Relaxed structures: Zn(0001) on N-ended Ta2N(0001) (ε-Fe2N structure)

The metal film is strained to fit the substrate, and the learned potential PET-MAD placed it. DFT then relaxed the substrate's upper half and the film's two nearest planes, with the rest of the film rigid.

The substrate's slab alone (18 N and 36 Ta atoms), relaxed in r2SCAN+rVV10:
54
Lattice="-7.9184 -4.5717 0 0 -9.1434 0 0 0 29.3375" pbc="T T F"
Ta -6.196 -10.738 5.5
Ta -3.436 -9.144 5.504
Ta -6.197 -7.548 5.501
Ta -0.918 -7.548 5.501
Ta -3.557 -6.166 5.5
Ta -6.075 -4.572 5.504
Ta -0.796 -4.572 5.504
Ta -3.558 -2.977 5.501
Ta -0.917 -1.594 5.5
N -5.278 -9.143 6.625
N -2.639 -4.572 6.625
N 0.001 0 6.625
Ta -7.045 -12.202 7.87
Ta -4.405 -10.657 7.87
Ta -7.027 -9.143 7.868
Ta -1.748 -9.143 7.868
Ta -4.405 -7.63 7.87
Ta -7.045 -6.085 7.87
Ta -1.766 -6.085 7.87
Ta -4.387 -4.572 7.868
Ta -1.766 -3.058 7.87
N -2.639 -7.62 9.115
N -5.279 -6.096 9.115
N 0 -6.096 9.115
N -5.279 -3.048 9.115
N 0 -3.048 9.115
N -2.639 -1.524 9.115
Ta -6.164 -10.675 10.377
Ta -3.51 -9.143 10.377
Ta -6.164 -7.612 10.377
Ta -0.885 -7.612 10.377
Ta -3.524 -6.103 10.377
Ta -6.149 -4.572 10.377
Ta -0.87 -4.572 10.377
Ta -3.524 -3.04 10.377
Ta -0.885 -1.532 10.377
N -5.279 -9.144 11.552
N -2.64 -4.572 11.552
N 0 0 11.552
Ta -7.016 -12.153 12.804
Ta -4.377 -10.707 12.804
Ta -7.085 -9.143 12.804
Ta -1.806 -9.143 12.804
Ta -4.377 -7.581 12.804
Ta -7.016 -6.135 12.804
Ta -1.737 -6.135 12.804
Ta -4.446 -4.572 12.804
Ta -1.737 -3.009 12.804
N -2.64 -7.619 13.729
N -5.279 -6.096 13.728
N 0 -6.096 13.728
N -5.279 -3.048 13.729
N -0.001 -3.048 13.729
N -2.64 -1.524 13.728

The strained film alone (52 Zn atoms), relaxed in r2SCAN+rVV10:
52
Lattice="-7.9184 -4.5717 0 0 -9.1434 0 0 0 29.3375" pbc="T T F"
Zn -7.666 -12.248 15.737
Zn -5.838 -10.489 15.737
Zn -1.575 -9.434 15.737
Zn -4.011 -8.731 15.737
Zn -6.448 -8.028 15.737
Zn -2.184 -6.973 15.737
Zn -4.62 -6.269 15.737
Zn -7.057 -5.566 15.737
Zn -0.356 -5.214 15.737
Zn -2.793 -4.511 15.737
Zn -5.229 -3.808 15.737
Zn -0.966 -2.753 15.737
Zn -3.402 -2.049 15.737
Zn -6.243 -11.896 18.219
Zn -4.415 -10.138 18.219
Zn -6.852 -9.435 18.219
Zn -0.152 -9.083 18.219
Zn -2.588 -8.38 18.219
Zn -5.024 -7.676 18.219
Zn -7.461 -6.973 18.219
Zn -0.761 -6.621 18.219
Zn -3.197 -5.918 18.219
Zn -5.634 -5.215 18.219
Zn -1.37 -4.16 18.219
Zn -3.806 -3.456 18.219
Zn -1.979 -1.698 18.219
Zn -7.662 -12.246 20.657
Zn -5.834 -10.488 20.657
Zn -1.571 -9.433 20.657
Zn -4.007 -8.73 20.657
Zn -6.444 -8.026 20.657
Zn -2.18 -6.971 20.657
Zn -4.616 -6.268 20.657
Zn -7.053 -5.565 20.657
Zn -0.353 -5.213 20.657
Zn -2.789 -4.51 20.657
Zn -5.225 -3.806 20.657
Zn -0.962 -2.751 20.657
Zn -3.398 -2.048 20.657
Zn -6.24 -11.895 23.027
Zn -4.413 -10.137 23.027
Zn -6.85 -9.433 23.027
Zn -0.149 -9.082 23.027
Zn -2.586 -8.378 23.027
Zn -5.022 -7.675 23.027
Zn -7.459 -6.972 23.027
Zn -0.759 -6.62 23.027
Zn -3.195 -5.916 23.027
Zn -5.631 -5.213 23.027
Zn -1.368 -4.158 23.027
Zn -3.804 -3.455 23.027
Zn -1.977 -1.696 23.027
